Relaxed structures from a DFT study of HfCp(NMe2)3 adsorbed on hydroxylated wurtzite ZnO(10-10), with 3.0 terminal OH, 3.0 bridging OH and 3.0 H2O per nm²

They can include metastable forms and reference structures, such as a clean host or a free molecule. Learned potentials proposed many of the starting structures, and made any amorphous part.

A slab (C11H55HfN3O80Zn64), relaxed in r2SCAN+rVV10 with the first 88 atoms held:
214
Lattice="12.9027 0 0 0 10.3924 0 0 0 38" pbc="T T F"
H 1.854 4.167 5.003
H 8.318 4.17 5.008
H 1.847 9.373 5
H 8.319 9.37 5.009
H 6.069 4.037 5.57
H 12.515 4.037 5.569
H 6.075 9.238 5.571
H 12.517 9.236 5.568
O 1.286 4.003 5.761
O 5.088 4.026 5.765
O 7.744 4.007 5.762
O 11.533 4.026 5.764
O 1.282 9.206 5.76
O 5.092 9.226 5.764
O 7.747 9.205 5.763
O 11.533 9.224 5.76
H 4.942 3.122 6.176
H 11.389 3.121 6.174
H 4.946 8.321 6.171
H 11.388 8.32 6.169
H 1.544 2.453 6.562
H 7.999 2.456 6.565
H 1.546 7.647 6.561
H 8.002 7.651 6.565
O 4.84 1.925 7.349
O 11.291 1.925 7.347
Zn 1.596 5.087 7.326
Zn 8.048 5.091 7.327
O 4.841 7.121 7.347
O 11.292 7.121 7.347
Zn 1.595 10.286 7.326
Zn 8.048 10.287 7.33
Zn 4.858 0.016 7.388
Zn 11.307 0.016 7.384
O 1.598 1.899 7.387
O 8.049 1.902 7.389
Zn 4.857 5.213 7.388
Zn 11.308 5.212 7.388
O 1.599 7.095 7.386
O 8.051 7.097 7.39
Zn 3.285 2.573 8.286
Zn 6.37 2.577 8.334
Zn 9.738 2.574 8.288
Zn 12.822 2.575 8.333
O 3.223 4.545 8.29
O 9.675 4.546 8.292
Zn 3.287 7.769 8.285
Zn 6.372 7.772 8.333
Zn 9.739 7.77 8.288
Zn 12.823 7.772 8.332
O 3.223 9.742 8.289
O 9.676 9.742 8.292
O 0.008 4.541 8.365
O 6.46 4.542 8.366
O 0.007 9.737 8.365
O 6.46 9.737 8.367
O 3.217 1.942 10.145
O 9.669 1.943 10.146
O 3.217 7.139 10.144
O 9.669 7.139 10.147
O 0 1.941 10.18
O 6.451 1.942 10.181
Zn 0.002 5.164 10.217
Zn 3.221 5.161 10.169
Zn 6.453 5.164 10.218
Zn 9.673 5.161 10.171
O 0 7.138 10.18
O 6.451 7.138 10.181
Zn 0.001 10.359 10.217
Zn 3.221 10.357 10.169
Zn 6.452 10.36 10.218
Zn 9.673 10.357 10.171
Zn 1.617 2.58 11.08
Zn 4.825 2.575 11.082
Zn 8.068 2.58 11.08
Zn 11.278 2.576 11.082
O 1.624 4.546 11.136
O 4.824 4.545 11.131
O 8.075 4.546 11.136
O 11.277 4.545 11.132
Zn 1.617 7.777 11.079
Zn 4.826 7.771 11.081
Zn 8.068 7.777 11.08
Zn 11.279 7.772 11.082
O 1.623 9.742 11.136
O 4.824 9.74 11.131
O 8.075 9.743 11.136
O 11.276 9.74 11.132
O 1.597 1.963 12.949
O 1.599 7.154 12.94
O 4.844 1.957 12.955
O 8.057 1.965 12.953
O 11.288 1.963 12.958
Zn 1.599 5.187 12.99
Zn 4.841 5.189 12.977
Zn 8.072 5.197 12.987
Zn 11.29 5.179 12.992
O 4.85 7.16 12.959
O 8.062 7.164 12.963
O 11.272 7.152 12.962
Zn 1.605 10.389 12.985
Zn 4.841 10.377 12.982
Zn 8.069 10.386 12.989
Zn 11.284 10.381 12.984
Zn 3.215 2.58 13.867
Zn 6.452 2.58 13.903
Zn 9.672 2.603 13.881
Zn 12.899 2.58 13.917
O 0.001 4.554 13.93
O 3.225 4.551 13.889
O 6.458 4.559 13.918
O 9.668 4.577 13.937
Zn 3.211 7.78 13.861
Zn 6.459 7.781 13.915
Zn 9.671 7.762 13.935
Zn 12.894 7.776 13.894
O 9.672 9.735 13.904
O -0.001 9.754 13.911
O 3.219 9.752 13.896
O 6.457 9.757 13.922
O 9.659 1.939 15.713
O 3.209 1.963 15.718
Zn 3.283 5.18 15.729
O 3.212 7.144 15.704
O 0.007 7.166 15.745
Zn 3.285 10.391 15.74
Zn 9.76 10.364 15.745
O 0.01 1.934 15.781
O 6.444 1.974 15.785
Zn 6.378 5.204 15.755
Zn 9.792 5.225 15.794
Zn 12.82 5.205 15.8
O 6.459 7.167 15.801
O 9.642 7.181 15.822
Zn 6.38 10.39 15.775
Zn 12.841 10.354 15.776
Zn 8.08 2.484 16.735
Zn 4.81 2.625 16.689
Zn 11.278 2.597 16.675
O 1.622 4.511 16.686
O 4.838 4.539 16.718
O 8.068 4.524 16.7
O 11.291 4.487 16.71
Zn 1.608 7.673 16.749
Zn 4.796 7.842 16.653
O 1.626 9.691 16.689
O 4.826 9.745 16.714
O 8.064 9.749 16.698
O 11.29 9.737 16.733
Zn 1.614 2.507 16.756
Zn 8.071 7.733 16.814
Zn 11.321 7.816 16.828
H 1.686 5.081 17.502
H 1.671 10.239 17.514
H 8.102 10.323 17.51
H 8.069 4.942 17.575
H 4.695 5.679 17.792
H 11.181 0.519 17.872
H 4.728 0.55 17.911
H 11.395 5.834 18.058
O 1.938 1.431 18.325
O 8.375 1.445 18.333
O 11.043 1.419 18.311
O 4.579 1.453 18.32
O 1.945 6.61 18.32
O 4.608 6.582 18.254
O 11.42 6.75 18.39
H 10.061 1.444 18.5
H 3.593 1.463 18.508
H 3.646 6.629 18.52
H 6.649 6.99 18.555
O 7.614 7.091 18.62
H 6.579 4.443 18.88
H 1.226 6.692 18.956
H 1.365 1.594 19.078
H 7.836 1.684 19.094
H 6.409 9.182 19.094
H 8.956 9.127 19.197
H 9.245 4.22 19.411
H 10.241 7.093 19.451
H 4.698 8.896 19.456
H 10.658 9.36 19.636
C 7.061 4.464 19.848
C 5.691 9.051 19.906
C 9.694 8.975 19.983
C 8.444 4.351 20.128
N 9.803 7.538 20.308
H 5.638 10.002 20.459
Hf 7.723 6.757 20.829
N 6.067 7.962 20.779
H 11.81 7.692 20.933
H 9.389 9.54 20.866
C 6.374 4.646 21.067
H 5.307 4.777 21.173
C 10.847 7.363 21.334
H 4.092 7.515 21.382
C 8.607 4.453 21.529
H 10.928 6.311 21.606
C 5.063 7.805 21.814
H 9.545 4.388 22.058
C 7.329 4.636 22.11
H 10.596 7.939 22.222
H 7.337 9.386 22.311
H 4.905 8.743 22.368
H 5.357 7.043 22.54
N 8.116 7.475 22.751
C 7.858 8.86 23.11
H 7.115 4.749 23.161
H 8.792 9.405 23.328
H 9.063 5.824 23.68
C 8.751 6.844 23.891
H 7.244 8.926 24.022
H 9.646 7.396 24.218
H 8.073 6.819 24.76
